Relaxed structures from a DFT study of one CO molecule on free-standing pristine hexagonal bilayer SiO2

They can include metastable forms, forms that only their symmetry keeps from distorting, and reference structures, such as a clean host or a free molecule. Many lattices were held, and may come from another functional. Learned potentials proposed many of the starting structures, and made any amorphous part.

A sheet (1 C, 57 O and 28 Si atoms), relaxed in r2SCAN+rVV10:
86
Lattice="13.1536 4.5565 0 -10.5229 9.1131 0 0 0 18" pbc="T T F"
O 1.293 2.244 5.412
O -1.338 2.321 5.41
O 3.923 2.322 5.411
O -5.217 4.561 5.413
O 0.045 4.561 5.411
O 5.307 4.561 5.412
O 10.567 4.561 5.413
O -6.6 6.8 5.413
O -1.338 6.8 5.412
O 3.924 6.8 5.413
O 9.185 6.8 5.413
O -3.969 6.878 5.412
O 1.293 6.878 5.412
O 6.555 6.878 5.412
O -7.848 9.117 5.41
O -2.586 9.117 5.413
O 2.676 9.117 5.413
O -3.969 11.356 5.412
O -1.338 11.435 5.413
O 1.293 11.357 5.414
O 3.923 11.435 5.412
Si 2.631 1.523 5.945
Si -0.001 3.042 5.945
Si 5.261 3.042 5.947
Si -5.262 6.08 5.948
Si 0 6.08 5.947
Si 5.262 6.08 5.948
Si 10.523 6.08 5.947
Si -7.893 7.599 5.947
Si -2.631 7.598 5.947
Si 2.631 7.599 5.948
Si 7.892 7.599 5.948
Si -2.631 10.636 5.948
Si 2.631 10.636 5.949
Si -0.001 12.155 5.949
O 2.631 1.521 7.558
O -0.002 3.042 7.558
O 5.26 3.041 7.56
O -5.262 6.08 7.56
O 0 6.079 7.56
O 5.263 6.079 7.56
O 10.526 6.082 7.56
O -7.892 7.602 7.56
O -2.63 7.597 7.56
O 2.632 7.597 7.56
O 7.892 7.599 7.56
O -2.632 10.635 7.56
O 2.633 10.635 7.561
O -0.003 12.157 7.561
Si 2.63 1.524 9.17
Si -0.001 3.044 9.17
Si 5.261 3.042 9.172
Si -5.262 6.082 9.173
Si 0.001 6.081 9.172
Si 5.263 6.079 9.173
Si 10.523 6.08 9.173
Si -7.894 7.599 9.172
Si -2.63 7.599 9.173
Si 2.633 7.598 9.173
Si 7.893 7.601 9.173
Si -2.632 10.636 9.173
Si 2.63 10.636 9.174
Si -0.001 12.155 9.174
O -1.294 2.247 9.71
O 3.964 2.249 9.707
O 1.334 2.318 9.705
O 6.594 2.315 9.708
O -0.041 4.561 9.707
O 5.222 4.561 9.708
O 10.477 4.562 9.707
O -3.925 6.803 9.708
O 1.337 6.803 9.708
O 6.599 6.803 9.708
O -6.555 6.879 9.707
O -1.294 6.875 9.708
O 3.968 6.874 9.708
O 9.23 6.88 9.708
O -7.936 9.119 9.71
O -2.671 9.117 9.708
O 2.594 9.117 9.709
O 7.848 9.119 9.708
O -1.299 11.364 9.709
O 1.329 11.421 9.704
O 3.968 11.358 9.707
C 0.117 0.163 11.869
O 0.61 0.887 12.59

A sheet (1 C, 57 O and 28 Si atoms), relaxed in r2SCAN+rVV10:
86
Lattice="13.1536 4.5565 0 -10.5229 9.1131 0 0 0 18" pbc="T T F"
O -1.336 2.314 5.54
O 1.295 2.251 5.538
O 3.926 2.312 5.539
O -5.228 4.559 5.539
O 0.034 4.56 5.539
O 5.295 4.559 5.538
O 10.558 4.561 5.539
O -6.596 6.807 5.538
O -1.335 6.807 5.538
O 3.926 6.806 5.538
O 9.187 6.807 5.539
O -3.966 6.869 5.539
O 1.295 6.87 5.538
O 6.556 6.869 5.539
O -7.858 9.117 5.537
O -2.596 9.117 5.539
O 2.665 9.116 5.537
O -3.966 11.363 5.538
O -1.335 11.427 5.539
O 1.295 11.364 5.536
O 3.927 11.426 5.538
Si 2.628 1.522 6.073
Si -0.002 3.042 6.075
Si 5.26 3.041 6.074
Si -5.263 6.078 6.074
Si -0.002 6.079 6.074
Si 5.259 6.078 6.074
Si 10.521 6.079 6.075
Si -7.894 7.598 6.072
Si -2.633 7.598 6.074
Si 2.629 7.598 6.073
Si 7.89 7.597 6.075
Si -2.632 10.636 6.074
Si 2.628 10.636 6.071
Si -0.001 12.155 6.074
O 2.628 1.521 7.686
O 0.001 3.042 7.687
O 5.26 3.04 7.687
O -5.263 6.078 7.686
O -0.002 6.08 7.687
O 5.259 6.077 7.687
O 10.519 6.078 7.688
O -7.893 7.599 7.685
O -2.633 7.597 7.687
O 2.629 7.598 7.686
O 7.889 7.597 7.687
O -2.632 10.635 7.687
O 2.627 10.635 7.684
O 0.001 12.153 7.687
Si 2.627 1.523 9.298
Si -0.003 3.042 9.3
Si 5.26 3.04 9.299
Si -5.264 6.079 9.299
Si -0.002 6.08 9.299
Si 5.258 6.078 9.299
Si 10.52 6.08 9.301
Si -7.893 7.598 9.297
Si -2.633 7.597 9.299
Si 2.629 7.598 9.298
Si 7.888 7.597 9.3
Si -2.632 10.635 9.3
Si 2.628 10.635 9.296
Si -0.001 12.156 9.299
O -1.313 2.275 9.832
O 1.322 2.297 9.836
O 3.953 2.264 9.834
O 6.584 2.297 9.835
O -0.016 4.562 9.836
O 5.241 4.559 9.835
O 10.501 4.561 9.834
O -3.939 6.823 9.835
O 1.321 6.826 9.835
O 6.581 6.823 9.835
O -6.57 6.855 9.834
O -1.309 6.853 9.835
O 3.951 6.852 9.834
O 9.212 6.853 9.836
O -7.916 9.117 9.835
O -2.65 9.116 9.835
O 2.612 9.117 9.833
O 7.871 9.117 9.835
O -1.307 11.379 9.835
O 1.324 11.412 9.836
O 3.952 11.381 9.83
O -0.13 0.112 11.933
C 3.218 13.079 12.464

A sheet (1 C, 57 O and 28 Si atoms), relaxed in r2SCAN+rVV10:
86
Lattice="13.1536 4.5565 0 -10.5229 9.1131 0 0 0 18" pbc="T T F"
O 3.948 2.286 6.847
O -0.004 4.562 6.846
O -6.57 6.835 6.847
O 9.2 6.832 6.847
O 2.638 9.108 6.847
O -1.318 11.385 6.847
O -1.325 2.289 6.853
O 1.319 2.29 6.853
O -5.26 4.557 6.853
O 5.271 4.558 6.853
O 10.511 4.554 6.853
O -3.942 6.83 6.853
O -1.313 6.841 6.852
O 1.315 6.837 6.853
O 3.943 6.826 6.853
O 6.571 6.842 6.853
O -7.878 9.116 6.854
O -2.637 9.112 6.853
O -3.947 11.39 6.853
O 1.311 11.378 6.854
O 3.954 11.383 6.854
Si 2.635 1.525 7.384
Si -0.003 3.045 7.384
Si 5.264 3.04 7.388
Si -5.258 6.075 7.389
Si -0.001 6.078 7.388
Si 5.262 6.075 7.389
Si 10.516 6.076 7.384
Si -7.885 7.594 7.384
Si -2.631 7.594 7.389
Si 2.632 7.591 7.388
Si 7.889 7.595 7.388
Si -2.633 10.63 7.388
Si 2.634 10.625 7.384
Si -0.004 12.145 7.384
O -0.001 0.006 8.204
O 2.639 1.527 8.999
O -0.003 3.049 8.999
O 5.261 3.038 9.001
O -5.262 6.076 9.001
O 0 6.075 9.001
O 5.262 6.075 9.002
O 10.512 6.078 8.999
O -7.881 7.591 8.999
O -2.63 7.594 9.002
O 2.632 7.594 9.001
O 7.892 7.594 9.001
O -2.63 10.631 9.001
O 2.634 10.621 8.999
O -0.008 12.143 8.999
C 2.633 13.66 9.341
Si 2.634 1.523 10.614
Si -0.002 3.043 10.613
Si 5.263 3.039 10.614
Si -5.259 6.075 10.614
Si 0 6.077 10.614
Si 5.262 6.075 10.615
Si 10.517 6.076 10.614
Si -7.886 7.593 10.614
Si -2.63 7.594 10.615
Si 2.632 7.592 10.614
Si 7.89 7.595 10.614
Si -2.632 10.63 10.614
Si 2.633 10.627 10.614
Si -0.003 12.146 10.614
O -1.322 2.285 11.144
O 1.318 2.288 11.144
O 6.577 2.277 11.15
O -5.262 4.556 11.15
O 10.513 4.554 11.145
O 1.316 6.834 11.15
O -7.881 9.115 11.145
O 1.312 11.381 11.145
O 3.953 11.383 11.145
O 3.947 2.283 11.153
O -0.003 4.56 11.153
O 5.267 4.557 11.151
O -6.572 6.836 11.153
O -3.943 6.83 11.151
O -1.313 6.839 11.151
O 3.945 6.83 11.151
O 6.574 6.838 11.151
O 9.203 6.834 11.153
O -2.635 9.112 11.151
O 2.634 9.109 11.153
O -1.317 11.387 11.153

A sheet (1 C, 57 O and 28 Si atoms), relaxed in r2SCAN+rVV10:
86
Lattice="13.1536 4.5565 0 -10.5229 9.1131 0 0 0 18" pbc="T T F"
O 12.999 4.59 5.319
C 13.119 4.563 6.448
O -1.314 2.276 8.384
O 1.324 2.292 8.384
O 3.951 2.272 8.384
O 6.582 2.286 8.384
O -0.009 4.557 8.384
O 5.255 4.557 8.383
O 10.51 4.556 8.384
O -6.571 6.842 8.384
O -3.941 6.828 8.383
O -1.311 6.842 8.384
O 1.32 6.827 8.383
O 3.95 6.841 8.384
O 6.581 6.829 8.383
O 9.212 6.842 8.384
O -7.892 9.113 8.384
O -2.638 9.113 8.383
O 2.623 9.112 8.384
O 7.885 9.113 8.383
O -1.31 11.384 8.384
O 1.318 11.393 8.384
O 3.956 11.377 8.384
Si 2.632 1.519 8.92
Si 0.001 3.038 8.921
Si 5.263 3.038 8.92
Si -5.26 6.075 8.92
Si 0 6.075 8.92
Si 5.262 6.075 8.919
Si 10.523 6.075 8.921
Si -7.891 7.594 8.92
Si -2.63 7.595 8.92
Si 2.631 7.593 8.92
Si 7.893 7.595 8.92
Si -2.63 10.632 8.92
Si 2.632 10.631 8.92
Si 0.001 12.15 8.921
O 2.632 1.519 10.533
O 0.001 3.036 10.533
O 5.263 3.039 10.532
O -5.259 6.074 10.533
O 0.001 6.075 10.532
O 5.264 6.075 10.532
O 10.525 6.074 10.533
O -7.891 7.595 10.533
O -2.63 7.595 10.532
O 2.63 7.593 10.532
O 7.893 7.595 10.532
O -2.628 10.63 10.532
O 2.633 10.632 10.533
O 0.002 12.151 10.533
Si 2.632 1.519 12.145
Si 0.002 3.037 12.146
Si 5.263 3.038 12.145
Si -5.26 6.075 12.145
Si 0.001 6.075 12.145
Si 5.263 6.075 12.145
Si 10.524 6.075 12.146
Si -7.891 7.594 12.145
Si -2.629 7.594 12.145
Si 2.632 7.594 12.145
Si 7.894 7.594 12.145
Si -2.629 10.631 12.145
Si 2.632 10.632 12.145
Si 0.002 12.151 12.146
O -1.304 2.26 12.681
O 1.327 2.296 12.681
O 3.958 2.261 12.68
O 6.589 2.295 12.68
O -0.019 4.556 12.68
O 5.244 4.556 12.681
O 10.504 4.556 12.681
O -3.935 6.818 12.68
O 1.326 6.817 12.681
O 6.588 6.818 12.68
O -6.565 6.852 12.68
O -1.304 6.852 12.68
O 3.957 6.852 12.68
O 9.219 6.852 12.68
O -7.91 9.113 12.681
O -2.649 9.113 12.681
O 2.612 9.113 12.68
O 7.874 9.113 12.681
O -1.304 11.374 12.68
O 1.327 11.408 12.681
O 3.958 11.374 12.681
